Relaxed structures from a DFT study of SOCl2 adsorbed on Ru(0001), with a quarter layer of O in hcp hollows (2×2)

They can include metastable forms and reference structures, such as a clean host or a free molecule. Learned potentials proposed many of the starting structures, and made any amorphous part.

A slab (Cl2O5Ru64S), relaxed in r2SCAN+rVV10 with the first 32 atoms held:
72
Lattice="10.788 0 0 -5.394 9.3427 0 0 0 28" pbc="T T F"
Ru 0 1.557 5
Ru 2.697 1.557 5
Ru 5.394 1.557 5
Ru 8.091 1.557 5
Ru -1.349 3.893 5
Ru 1.349 3.893 5
Ru 4.045 3.893 5
Ru 6.743 3.893 5
Ru -2.697 6.229 5
Ru 0 6.229 5
Ru 2.697 6.229 5
Ru 5.394 6.229 5
Ru -4.045 8.564 5
Ru -1.349 8.564 5
Ru 1.349 8.564 5
Ru 4.045 8.564 5
Ru 1.349 0.779 7.126
Ru 4.045 0.779 7.126
Ru 6.743 0.779 7.126
Ru 9.44 0.779 7.126
Ru 0 3.114 7.126
Ru 2.697 3.114 7.126
Ru 5.394 3.114 7.126
Ru 8.091 3.114 7.126
Ru -1.349 5.45 7.126
Ru 1.349 5.45 7.126
Ru 4.045 5.45 7.126
Ru 6.743 5.45 7.126
Ru -2.697 7.786 7.126
Ru 0 7.786 7.126
Ru 2.697 7.786 7.126
Ru 5.394 7.786 7.126
Ru 2.701 1.53 9.249
Ru 0.004 1.554 9.245
Ru 5.393 1.555 9.244
Ru -4.032 8.581 9.249
Ru -1.359 8.586 9.249
Ru 8.096 1.527 9.257
Ru -1.333 3.904 9.263
Ru 1.334 3.9 9.254
Ru 4.063 3.895 9.257
Ru 6.728 3.911 9.264
Ru -2.695 6.235 9.253
Ru 0.007 6.198 9.261
Ru 2.701 6.223 9.254
Ru 5.399 6.198 9.264
Ru 1.377 8.572 9.253
Ru 4.019 8.578 9.252
Ru 6.84 0.718 11.343
Ru 9.344 0.72 11.341
Ru 2.697 3.106 11.347
Ru 8.088 3.086 11.261
Ru -0.021 3.169 11.347
Ru 5.411 3.17 11.349
Ru -2.697 7.843 11.3
Ru 0.005 7.807 11.254
Ru 5.383 7.808 11.254
Ru 2.697 7.889 11.34
Ru 1.431 0.707 11.391
Ru 3.964 0.715 11.391
Ru -1.29 5.423 11.36
Ru 1.287 5.427 11.361
Ru 4.109 5.426 11.362
Ru 6.686 5.426 11.364
O -0.067 1.505 12.476
O 5.465 1.505 12.476
O -2.695 6.287 12.483
O 2.7 6.293 12.476
O 2.707 0.826 13.144
Cl -0.036 4.724 13.34
Cl 5.441 4.72 13.344
S 2.694 2.47 13.455

A slab (Cl2O5Ru64S), relaxed in r2SCAN+rVV10 with the first 32 atoms held:
72
Lattice="10.788 0 0 -5.394 9.3427 0 0 0 28" pbc="T T F"
Ru 0 1.557 5
Ru 2.697 1.557 5
Ru 5.394 1.557 5
Ru 8.091 1.557 5
Ru -1.349 3.893 5
Ru 1.349 3.893 5
Ru 4.045 3.893 5
Ru 6.743 3.893 5
Ru -2.697 6.229 5
Ru 0 6.229 5
Ru 2.697 6.229 5
Ru 5.394 6.229 5
Ru -4.045 8.564 5
Ru -1.349 8.564 5
Ru 1.349 8.564 5
Ru 4.045 8.564 5
Ru 1.349 0.779 7.126
Ru 4.045 0.779 7.126
Ru 6.743 0.779 7.126
Ru 9.44 0.779 7.126
Ru 0 3.114 7.126
Ru 2.697 3.114 7.126
Ru 5.394 3.114 7.126
Ru 8.091 3.114 7.126
Ru -1.349 5.45 7.126
Ru 1.349 5.45 7.126
Ru 4.045 5.45 7.126
Ru 6.743 5.45 7.126
Ru -2.697 7.786 7.126
Ru 0 7.786 7.126
Ru 2.697 7.786 7.126
Ru 5.394 7.786 7.126
Ru 0.005 1.552 9.215
Ru 5.399 1.565 9.226
Ru -2.689 6.227 9.211
Ru 2.699 6.225 9.216
Ru 2.699 1.537 9.271
Ru 8.097 1.527 9.265
Ru -1.323 3.897 9.268
Ru 1.331 3.9 9.262
Ru 4.066 3.904 9.258
Ru 6.727 3.908 9.261
Ru 0.004 6.199 9.262
Ru 5.402 6.197 9.268
Ru -4.025 8.569 9.284
Ru -1.366 8.584 9.269
Ru 1.371 8.581 9.264
Ru 4.03 8.573 9.274
Ru 9.353 0.736 11.348
Ru 2.693 3.115 11.301
Ru 8.094 3.113 11.27
Ru -0.013 3.202 11.35
Ru 5.405 3.167 11.329
Ru -1.254 5.403 11.346
Ru 1.248 5.413 11.341
Ru 0.003 7.785 11.264
Ru 5.395 7.803 11.314
Ru -2.669 7.891 11.349
Ru 2.674 7.894 11.343
Ru 1.43 0.724 11.357
Ru 3.975 0.735 11.355
Ru 6.833 0.74 11.352
Ru 4.065 5.413 11.417
Ru 6.748 5.408 11.436
O -0.015 1.538 12.466
O 5.415 1.541 12.48
O -2.546 6.298 12.512
O 2.563 6.299 12.491
S 5.406 5.881 13.159
O 5.402 7.382 13.468
Cl 2.643 3.01 13.591
Cl 5.528 5.018 15.052

A slab (Cl2O5Ru64S), relaxed in r2SCAN+rVV10 with the first 32 atoms held:
72
Lattice="10.788 0 0 -5.394 9.3427 0 0 0 28" pbc="T T F"
Ru 0 1.557 5
Ru 2.697 1.557 5
Ru 5.394 1.557 5
Ru 8.091 1.557 5
Ru -1.349 3.893 5
Ru 1.349 3.893 5
Ru 4.045 3.893 5
Ru 6.743 3.893 5
Ru -2.697 6.229 5
Ru 0 6.229 5
Ru 2.697 6.229 5
Ru 5.394 6.229 5
Ru -4.045 8.564 5
Ru -1.349 8.564 5
Ru 1.349 8.564 5
Ru 4.045 8.564 5
Ru 1.349 0.779 7.126
Ru 4.045 0.779 7.126
Ru 6.743 0.779 7.126
Ru 9.44 0.779 7.126
Ru 0 3.114 7.126
Ru 2.697 3.114 7.126
Ru 5.394 3.114 7.126
Ru 8.091 3.114 7.126
Ru -1.349 5.45 7.126
Ru 1.349 5.45 7.126
Ru 4.045 5.45 7.126
Ru 6.743 5.45 7.126
Ru -2.697 7.786 7.126
Ru 0 7.786 7.126
Ru 2.697 7.786 7.126
Ru 5.394 7.786 7.126
Ru -0.011 1.564 9.2
Ru 5.405 1.562 9.209
Ru -2.695 6.213 9.201
Ru 2.704 6.227 9.212
Ru 2.702 1.536 9.264
Ru 8.098 1.528 9.268
Ru -1.32 3.903 9.274
Ru 1.336 3.9 9.277
Ru 4.065 3.893 9.267
Ru 6.721 3.907 9.266
Ru 0.003 6.211 9.276
Ru 5.403 6.203 9.269
Ru -4.026 8.569 9.266
Ru -1.366 8.574 9.262
Ru 1.365 8.575 9.266
Ru 4.027 8.579 9.268
Ru 6.83 0.745 11.35
Ru 9.361 0.738 11.349
Ru 2.699 3.138 11.312
Ru 8.089 3.113 11.27
Ru 5.408 3.202 11.349
Ru 4.155 5.403 11.343
Ru 0.022 7.776 11.308
Ru 5.374 7.773 11.277
Ru 2.71 7.899 11.342
Ru 1.363 0.749 11.396
Ru 4.008 0.758 11.401
Ru -0.016 3.205 11.351
Ru -1.275 5.39 11.351
Ru 1.264 5.403 11.36
Ru 6.668 5.404 11.35
Ru -2.716 7.809 11.4
O 2.747 6.252 12.423
O -0.103 1.612 12.511
O 5.49 1.606 12.5
O -2.695 6.11 12.511
S -2.721 9.33 13.057
Cl 2.651 3.369 13.59
Cl 0.198 7.613 13.587
O -2.751 9.309 14.515

A slab (Cl2O5Ru64S), relaxed in r2SCAN+rVV10 with the first 32 atoms held:
72
Lattice="10.788 0 0 -5.394 9.3427 0 0 0 28" pbc="T T F"
Ru 0 1.557 5
Ru 2.697 1.557 5
Ru 5.394 1.557 5
Ru 8.091 1.557 5
Ru -1.349 3.893 5
Ru 1.349 3.893 5
Ru 4.045 3.893 5
Ru 6.743 3.893 5
Ru -2.697 6.229 5
Ru 0 6.229 5
Ru 2.697 6.229 5
Ru 5.394 6.229 5
Ru -4.045 8.564 5
Ru -1.349 8.564 5
Ru 1.349 8.564 5
Ru 4.045 8.564 5
Ru 1.349 0.779 7.126
Ru 4.045 0.779 7.126
Ru 6.743 0.779 7.126
Ru 9.44 0.779 7.126
Ru 0 3.114 7.126
Ru 2.697 3.114 7.126
Ru 5.394 3.114 7.126
Ru 8.091 3.114 7.126
Ru -1.349 5.45 7.126
Ru 1.349 5.45 7.126
Ru 4.045 5.45 7.126
Ru 6.743 5.45 7.126
Ru -2.697 7.786 7.126
Ru 0 7.786 7.126
Ru 2.697 7.786 7.126
Ru 5.394 7.786 7.126
Ru 2.69 1.538 9.249
Ru 0.005 1.556 9.245
Ru -2.695 6.231 9.244
Ru -4.02 8.575 9.249
Ru -1.371 8.563 9.249
Ru 8.09 1.539 9.264
Ru 5.39 1.552 9.252
Ru -1.319 3.904 9.257
Ru 1.324 3.91 9.252
Ru 4.075 3.904 9.264
Ru 6.72 3.897 9.264
Ru 0.009 6.2 9.252
Ru 2.704 6.229 9.254
Ru 5.401 6.213 9.256
Ru 1.379 8.574 9.261
Ru 4.033 8.574 9.255
Ru 3.997 0.751 11.3
Ru 9.383 0.77 11.348
Ru 2.673 3.113 11.254
Ru 8.115 3.132 11.261
Ru 0.003 3.227 11.341
Ru -1.247 5.397 11.343
Ru 1.259 5.399 11.34
Ru 6.704 5.408 11.348
Ru -0.015 7.771 11.253
Ru 5.403 7.79 11.347
Ru 1.453 0.744 11.391
Ru 6.796 0.743 11.36
Ru 5.387 3.176 11.364
Ru 4.099 5.407 11.362
Ru -2.681 7.888 11.391
Ru 2.688 7.851 11.362
O 5.346 1.527 12.483
O 0.013 1.642 12.476
O -2.616 6.194 12.476
O 2.643 6.195 12.476
O -3.408 8.922 13.143
Cl 8.027 0.004 13.341
Cl 5.375 4.608 13.343
S 5.949 8.114 13.455

A slab (Cl2O5Ru64S), relaxed in r2SCAN+rVV10 with the first 32 atoms held:
72
Lattice="10.788 0 0 -5.394 9.3427 0 0 0 28" pbc="T T F"
Ru 0 1.557 5
Ru 2.697 1.557 5
Ru 5.394 1.557 5
Ru 8.091 1.557 5
Ru -1.349 3.893 5
Ru 1.349 3.893 5
Ru 4.045 3.893 5
Ru 6.743 3.893 5
Ru -2.697 6.229 5
Ru 0 6.229 5
Ru 2.697 6.229 5
Ru 5.394 6.229 5
Ru -4.045 8.564 5
Ru -1.349 8.564 5
Ru 1.349 8.564 5
Ru 4.045 8.564 5
Ru 1.349 0.779 7.126
Ru 4.045 0.779 7.126
Ru 6.743 0.779 7.126
Ru 9.44 0.779 7.126
Ru 0 3.114 7.126
Ru 2.697 3.114 7.126
Ru 5.394 3.114 7.126
Ru 8.091 3.114 7.126
Ru -1.349 5.45 7.126
Ru 1.349 5.45 7.126
Ru 4.045 5.45 7.126
Ru 6.743 5.45 7.126
Ru -2.697 7.786 7.126
Ru 0 7.786 7.126
Ru 2.697 7.786 7.126
Ru 5.394 7.786 7.126
Ru 0.006 1.554 9.217
Ru 5.401 1.553 9.215
Ru -2.69 6.224 9.214
Ru 2.704 6.225 9.213
Ru 2.704 1.532 9.275
Ru 8.096 1.528 9.271
Ru -1.319 3.9 9.271
Ru 1.322 3.907 9.271
Ru 4.07 3.901 9.277
Ru 6.717 3.907 9.271
Ru 0.006 6.199 9.27
Ru 5.4 6.199 9.274
Ru -4.016 8.571 9.271
Ru -1.374 8.58 9.27
Ru 1.376 8.575 9.271
Ru 4.021 8.578 9.267
Ru 1.431 0.713 11.348
Ru 2.691 3.115 11.304
Ru 8.093 3.114 11.267
Ru 0.001 7.785 11.266
Ru 5.392 7.787 11.265
Ru 3.974 0.725 11.358
Ru 6.827 0.731 11.363
Ru 9.361 0.731 11.361
Ru -0.014 3.201 11.367
Ru 5.405 3.202 11.357
Ru -1.269 5.406 11.359
Ru 1.267 5.422 11.355
Ru 4.138 5.408 11.355
Ru 6.668 5.406 11.362
Ru -2.697 7.871 11.361
Ru 2.697 7.876 11.359
O 0.016 1.525 12.498
O 5.395 1.555 12.486
O -2.69 6.225 12.495
O 2.713 6.227 12.481
O 2.66 3.1 13.519
S 1.343 3.407 14.131
Cl 1.623 5.129 15.254
Cl 1.235 2.002 15.692

A slab (Cl2O5Ru64S), relaxed in r2SCAN+rVV10 with the first 32 atoms held:
72
Lattice="10.788 0 0 -5.394 9.3427 0 0 0 28" pbc="T T F"
Ru 0 1.557 5
Ru 2.697 1.557 5
Ru 5.394 1.557 5
Ru 8.091 1.557 5
Ru -1.349 3.893 5
Ru 1.349 3.893 5
Ru 4.045 3.893 5
Ru 6.743 3.893 5
Ru -2.697 6.229 5
Ru 0 6.229 5
Ru 2.697 6.229 5
Ru 5.394 6.229 5
Ru -4.045 8.564 5
Ru -1.349 8.564 5
Ru 1.349 8.564 5
Ru 4.045 8.564 5
Ru 1.349 0.779 7.126
Ru 4.045 0.779 7.126
Ru 6.743 0.779 7.126
Ru 9.44 0.779 7.126
Ru 0 3.114 7.126
Ru 2.697 3.114 7.126
Ru 5.394 3.114 7.126
Ru 8.091 3.114 7.126
Ru -1.349 5.45 7.126
Ru 1.349 5.45 7.126
Ru 4.045 5.45 7.126
Ru 6.743 5.45 7.126
Ru -2.697 7.786 7.126
Ru 0 7.786 7.126
Ru 2.697 7.786 7.126
Ru 5.394 7.786 7.126
Ru 0.008 1.554 9.218
Ru 5.401 1.553 9.214
Ru -2.69 6.225 9.213
Ru 2.704 6.224 9.215
Ru 2.701 1.531 9.275
Ru 8.095 1.527 9.271
Ru -1.321 3.904 9.271
Ru 1.326 3.906 9.272
Ru 4.072 3.902 9.272
Ru 6.718 3.908 9.27
Ru 0.005 6.199 9.271
Ru 5.4 6.199 9.274
Ru -4.018 8.574 9.273
Ru -1.374 8.579 9.268
Ru 1.377 8.575 9.271
Ru 4.02 8.578 9.268
Ru 2.697 3.115 11.309
Ru 8.09 3.114 11.266
Ru 0 7.786 11.265
Ru 5.393 7.786 11.266
Ru 1.428 0.717 11.359
Ru 3.975 0.723 11.354
Ru 6.825 0.73 11.364
Ru 9.358 0.732 11.361
Ru -0.013 3.203 11.356
Ru 5.409 3.203 11.353
Ru -1.265 5.403 11.362
Ru 1.266 5.417 11.354
Ru 4.138 5.413 11.356
Ru 6.669 5.407 11.363
Ru -2.696 7.871 11.362
Ru 2.695 7.872 11.364
O 0.001 1.55 12.485
O 5.393 1.558 12.494
O -2.69 6.224 12.501
O 2.704 6.216 12.494
O 2.876 3.215 13.476
S 2.386 2.955 14.828
Cl 0.435 3.688 14.937
Cl 2.014 0.909 14.978

A slab (Cl2O5Ru64S), relaxed in rev-vdW-DF2 with the first 32 atoms held:
72
Lattice="10.8452 0 0 -5.4226 9.3922 0 0 0 28.1484" pbc="T T F"
Ru 0 1.565 5.027
Ru 2.711 1.565 5.027
Ru 5.423 1.565 5.027
Ru 8.134 1.565 5.027
Ru -1.356 3.914 5.027
Ru 1.356 3.914 5.027
Ru 4.066 3.914 5.027
Ru 6.779 3.914 5.027
Ru -2.711 6.262 5.027
Ru 0 6.262 5.027
Ru 2.711 6.262 5.027
Ru 5.423 6.262 5.027
Ru -4.066 8.609 5.027
Ru -1.356 8.609 5.027
Ru 1.356 8.609 5.027
Ru 4.066 8.609 5.027
Ru 1.356 0.783 7.164
Ru 4.066 0.783 7.164
Ru 6.779 0.783 7.164
Ru 9.49 0.783 7.164
Ru 0 3.131 7.164
Ru 2.711 3.131 7.164
Ru 5.423 3.131 7.164
Ru 8.134 3.131 7.164
Ru -1.356 5.479 7.164
Ru 1.356 5.479 7.164
Ru 4.066 5.479 7.164
Ru 6.779 5.479 7.164
Ru -2.711 7.827 7.164
Ru 0 7.827 7.164
Ru 2.711 7.827 7.164
Ru 5.423 7.827 7.164
Ru 2.718 1.543 9.322
Ru 8.138 1.538 9.317
Ru 0.006 1.562 9.267
Ru 5.43 1.561 9.266
Ru -1.328 3.92 9.318
Ru 1.33 3.927 9.318
Ru 4.09 3.921 9.325
Ru 6.754 3.926 9.318
Ru 0.006 6.234 9.316
Ru 5.428 6.234 9.321
Ru -2.705 6.257 9.266
Ru 2.719 6.258 9.263
Ru -4.04 8.616 9.317
Ru -1.379 8.625 9.317
Ru 1.381 8.621 9.317
Ru 4.044 8.622 9.313
Ru 8.136 3.13 11.329
Ru 0.001 7.827 11.327
Ru 5.421 7.828 11.327
Ru 1.436 0.717 11.407
Ru 3.997 0.729 11.417
Ru 6.861 0.736 11.422
Ru 9.412 0.737 11.42
Ru 2.705 3.131 11.369
Ru -0.015 3.214 11.429
Ru 5.434 3.216 11.417
Ru -1.278 5.436 11.418
Ru 4.159 5.438 11.415
Ru 6.706 5.436 11.421
Ru 1.276 5.455 11.414
Ru -2.711 7.91 11.42
Ru 2.711 7.916 11.418
O 2.729 6.263 12.545
O 0.014 1.53 12.562
O 5.424 1.563 12.552
O -2.705 6.258 12.562
O 2.671 3.113 13.575
S 1.336 3.445 14.179
Cl 1.639 5.184 15.332
Cl 1.188 2.008 15.754

A slab (Cl2O5Ru64S), relaxed in vdW-DF2 with the first 32 atoms held:
72
Lattice="11.1785 0 0 -5.5893 9.6809 0 0 0 29.0136" pbc="T T F"
Ru 0 1.613 5.181
Ru 2.795 1.613 5.181
Ru 5.589 1.613 5.181
Ru 8.384 1.613 5.181
Ru -1.398 4.034 5.181
Ru 1.398 4.034 5.181
Ru 4.191 4.034 5.181
Ru 6.987 4.034 5.181
Ru -2.795 6.455 5.181
Ru 0 6.455 5.181
Ru 2.795 6.455 5.181
Ru 5.589 6.455 5.181
Ru -4.191 8.874 5.181
Ru -1.398 8.874 5.181
Ru 1.398 8.874 5.181
Ru 4.191 8.874 5.181
Ru 1.398 0.807 7.384
Ru 4.191 0.807 7.384
Ru 6.987 0.807 7.384
Ru 9.782 0.807 7.384
Ru 0 3.227 7.384
Ru 2.795 3.227 7.384
Ru 5.589 3.227 7.384
Ru 8.384 3.227 7.384
Ru -1.398 5.647 7.384
Ru 1.398 5.647 7.384
Ru 4.191 5.647 7.384
Ru 6.987 5.647 7.384
Ru -2.795 8.068 7.384
Ru 0 8.068 7.384
Ru 2.795 8.068 7.384
Ru 5.589 8.068 7.384
Ru 0.005 1.609 9.542
Ru 5.596 1.61 9.543
Ru -2.789 6.45 9.542
Ru 2.802 6.452 9.541
Ru 2.8 1.586 9.613
Ru 8.389 1.58 9.608
Ru -1.366 4.045 9.607
Ru 4.218 4.043 9.617
Ru 6.956 4.05 9.607
Ru 1.369 4.05 9.608
Ru 0.005 6.421 9.605
Ru 5.593 6.42 9.611
Ru -4.161 8.884 9.608
Ru -1.426 8.893 9.606
Ru 1.429 8.888 9.608
Ru 4.164 8.891 9.604
Ru 2.792 3.225 11.708
Ru 8.385 3.227 11.668
Ru 0 8.068 11.668
Ru 5.587 8.069 11.668
Ru 1.49 0.735 11.765
Ru 4.108 0.743 11.772
Ru 7.086 0.751 11.779
Ru 9.694 0.757 11.78
Ru -0.017 3.329 11.771
Ru 5.602 3.33 11.773
Ru -1.307 5.596 11.774
Ru 1.302 5.614 11.767
Ru 4.296 5.6 11.772
Ru 6.9 5.598 11.777
Ru -2.796 8.166 11.776
Ru 2.795 8.172 11.777
O 0.019 1.606 12.906
O 5.592 1.61 12.89
O 2.803 6.449 12.892
O -2.788 6.45 12.905
O 2.804 3.144 14.041
S 1.571 3.529 14.807
Cl 2.137 5.219 16.053
Cl 1.354 1.959 16.317

A slab (Cl2O5Ru64S), relaxed in rev-vdW-DF2 with the first 32 atoms held:
72
Lattice="10.8452 0 0 -5.4226 9.3922 0 0 0 28.1484" pbc="T T F"
Ru 0 1.565 5.027
Ru 2.711 1.565 5.027
Ru 5.423 1.565 5.027
Ru 8.134 1.565 5.027
Ru -1.356 3.914 5.027
Ru 1.356 3.914 5.027
Ru 4.066 3.914 5.027
Ru 6.779 3.914 5.027
Ru -2.711 6.262 5.027
Ru 0 6.262 5.027
Ru 2.711 6.262 5.027
Ru 5.423 6.262 5.027
Ru -4.066 8.609 5.027
Ru -1.356 8.609 5.027
Ru 1.356 8.609 5.027
Ru 4.066 8.609 5.027
Ru 1.356 0.783 7.164
Ru 4.066 0.783 7.164
Ru 6.779 0.783 7.164
Ru 9.49 0.783 7.164
Ru 0 3.131 7.164
Ru 2.711 3.131 7.164
Ru 5.423 3.131 7.164
Ru 8.134 3.131 7.164
Ru -1.356 5.479 7.164
Ru 1.356 5.479 7.164
Ru 4.066 5.479 7.164
Ru 6.779 5.479 7.164
Ru -2.711 7.827 7.164
Ru 0 7.827 7.164
Ru 2.711 7.827 7.164
Ru 5.423 7.827 7.164
Ru 2.7 1.548 9.311
Ru 8.134 1.544 9.315
Ru -0.004 1.561 9.269
Ru 5.419 1.573 9.262
Ru -1.33 3.921 9.316
Ru 1.333 3.918 9.313
Ru 4.091 3.908 9.314
Ru 6.757 3.926 9.307
Ru 0.011 6.248 9.313
Ru 2.726 6.248 9.257
Ru 5.438 6.249 9.311
Ru -2.711 6.258 9.272
Ru -4.052 8.62 9.307
Ru -1.365 8.613 9.313
Ru 1.386 8.618 9.317
Ru 4.049 8.616 9.306
Ru 2.714 3.13 11.329
Ru 1.431 0.748 11.408
Ru 3.958 0.737 11.386
Ru 9.442 0.768 11.393
Ru 8.129 3.134 11.358
Ru -0.007 3.216 11.406
Ru -1.251 5.431 11.397
Ru 1.284 5.41 11.405
Ru 4.127 5.43 11.381
Ru 6.72 5.442 11.445
Ru 0.004 7.822 11.37
Ru 5.427 7.824 11.365
Ru -2.701 7.938 11.392
Ru 6.841 0.746 11.469
Ru 5.405 3.205 11.452
Ru 2.722 7.877 11.475
O 5.291 1.537 12.547
O -2.618 6.331 12.509
O 0.01 1.586 12.556
O 2.721 6.135 12.561
Cl 6.928 3.837 13.369
O 0.367 8.034 13.403
S 1.769 8.83 13.35
Cl 5.544 7.838 13.663

A slab (Cl2O5Ru64S), relaxed in vdW-DF2 with the first 32 atoms held:
72
Lattice="11.1785 0 0 -5.5893 9.6809 0 0 0 29.0136" pbc="T T F"
Ru 0 1.613 5.181
Ru 2.795 1.613 5.181
Ru 5.589 1.613 5.181
Ru 8.384 1.613 5.181
Ru -1.398 4.034 5.181
Ru 1.398 4.034 5.181
Ru 4.191 4.034 5.181
Ru 6.987 4.034 5.181
Ru -2.795 6.455 5.181
Ru 0 6.455 5.181
Ru 2.795 6.455 5.181
Ru 5.589 6.455 5.181
Ru -4.191 8.874 5.181
Ru -1.398 8.874 5.181
Ru 1.398 8.874 5.181
Ru 4.191 8.874 5.181
Ru 1.398 0.807 7.384
Ru 4.191 0.807 7.384
Ru 6.987 0.807 7.384
Ru 9.782 0.807 7.384
Ru 0 3.227 7.384
Ru 2.795 3.227 7.384
Ru 5.589 3.227 7.384
Ru 8.384 3.227 7.384
Ru -1.398 5.647 7.384
Ru 1.398 5.647 7.384
Ru 4.191 5.647 7.384
Ru 6.987 5.647 7.384
Ru -2.795 8.068 7.384
Ru 0 8.068 7.384
Ru 2.795 8.068 7.384
Ru 5.589 8.068 7.384
Ru -0.005 1.61 9.544
Ru 5.59 1.623 9.541
Ru -2.797 6.449 9.549
Ru 2.812 6.442 9.535
Ru 2.782 1.594 9.597
Ru 8.384 1.591 9.6
Ru -1.368 4.043 9.606
Ru 1.371 4.04 9.598
Ru 4.22 4.03 9.602
Ru 6.964 4.049 9.598
Ru 0.009 6.438 9.601
Ru 5.606 6.442 9.606
Ru -4.177 8.884 9.599
Ru -1.411 8.877 9.599
Ru 1.433 8.886 9.607
Ru 4.173 8.879 9.596
Ru 4.067 0.756 11.734
Ru 9.721 0.787 11.736
Ru 2.794 3.227 11.668
Ru 8.376 3.23 11.701
Ru -1.278 5.592 11.749
Ru 4.267 5.585 11.733
Ru -0.001 8.062 11.708
Ru 5.591 8.065 11.72
Ru -2.785 8.197 11.743
Ru 1.486 0.768 11.757
Ru 7.064 0.762 11.83
Ru -0.006 3.329 11.757
Ru 5.566 3.318 11.797
Ru 1.313 5.567 11.752
Ru 6.912 5.601 11.798
Ru 2.803 8.134 11.837
O -2.701 6.526 12.838
O 0.006 1.637 12.89
O 5.448 1.596 12.879
O 2.804 6.316 12.897
Cl 7.248 3.908 13.843
O 0.385 8.289 13.793
S 1.805 9.093 13.776
Cl 5.69 8.072 14.087
